Relaxed point defects in MgPt8 (I4/mmm)

Each is one defect in a periodic cell, named by the atoms that it adds and removes. Nearby atoms may have rearranged, and its site needn't be the most stable one. Unless it was free, the lattice is the bulk crystal's, which may come from another functional.

One Pt vacancy (Mg8Pt63), relaxed in r2SCAN:
71
Lattice="-8.3432 0 7.8662 0 8.3432 7.8662 -16.6864 16.6864 15.7323" pbc="T T T"
Pt -1.349 1.386 1.951
Pt -2.805 2.79 3.952
Mg -4.24 4.103 5.992
Mg -8.324 0.019 7.866
Pt -8.325 2.785 7.866
Pt -5.593 5.525 7.866
Pt -2.845 5.498 7.866
Pt -2.749 8.337 7.866
Pt -9.772 4.177 9.841
Pt -6.942 4.183 9.798
Pt -4.193 6.91 9.812
Pt -6.982 6.982 9.837
Pt -9.704 9.705 9.837
Pt -4.166 9.751 9.846
Pt -9.717 6.969 9.854
Pt -6.967 9.719 9.856
Pt -11.164 5.522 11.831
Pt -8.359 5.608 11.83
Pt -11.079 8.327 11.83
Mg -8.319 8.367 11.839
Pt -5.578 8.352 11.819
Pt -11.149 11.134 11.78
Pt -8.335 11.109 11.819
Pt -5.543 11.143 11.841
Mg -12.523 12.507 13.746
Pt -12.536 6.91 13.786
Pt -9.712 6.974 13.789
Pt -9.692 9.729 13.781
Pt -12.509 9.751 13.752
Pt -9.772 12.52 13.757
Pt -6.942 12.526 13.8
Pt -6.905 9.782 13.854
Mg -16.683 8.346 15.732
Pt -13.934 8.384 15.732
Pt -16.645 11.096 15.732
Pt -11.162 11.147 15.732
Pt -13.875 11.155 15.732
Pt -13.883 13.868 15.732
Pt -11.149 13.881 15.732
Pt -8.353 13.936 15.732
Pt -11.094 16.676 15.732
Pt -15.248 18.125 17.611
Pt -18.12 12.494 17.678
Pt -15.279 12.52 17.713
Mg -12.523 12.507 17.718
Pt -18.055 15.318 17.675
Pt -15.3 15.337 17.683
Pt -12.51 15.258 17.708
Pt -12.504 18.087 17.664
Pt -19.507 13.866 19.633
Pt -16.702 13.951 19.635
Pt -19.422 16.67 19.635
Mg -16.662 16.71 19.626
Pt -13.921 16.695 19.645
Pt -16.678 19.452 19.645
Pt -13.886 19.486 19.624
Pt -13.896 13.881 19.684
Pt -20.853 15.258 21.623
Pt -18.061 15.312 21.611
Pt -15.325 15.326 21.628
Pt -18.047 18.048 21.628
Pt -15.311 18.062 21.608
Pt -15.279 20.864 21.618
Pt -20.847 18.087 21.666
Pt -18.12 20.837 21.653
Pt -22.244 16.705 23.598
Pt -19.504 19.437 23.598
Pt -16.693 22.28 23.598
Mg -20.927 20.789 25.473
Pt -22.239 22.224 27.513
Pt -23.643 23.681 29.514
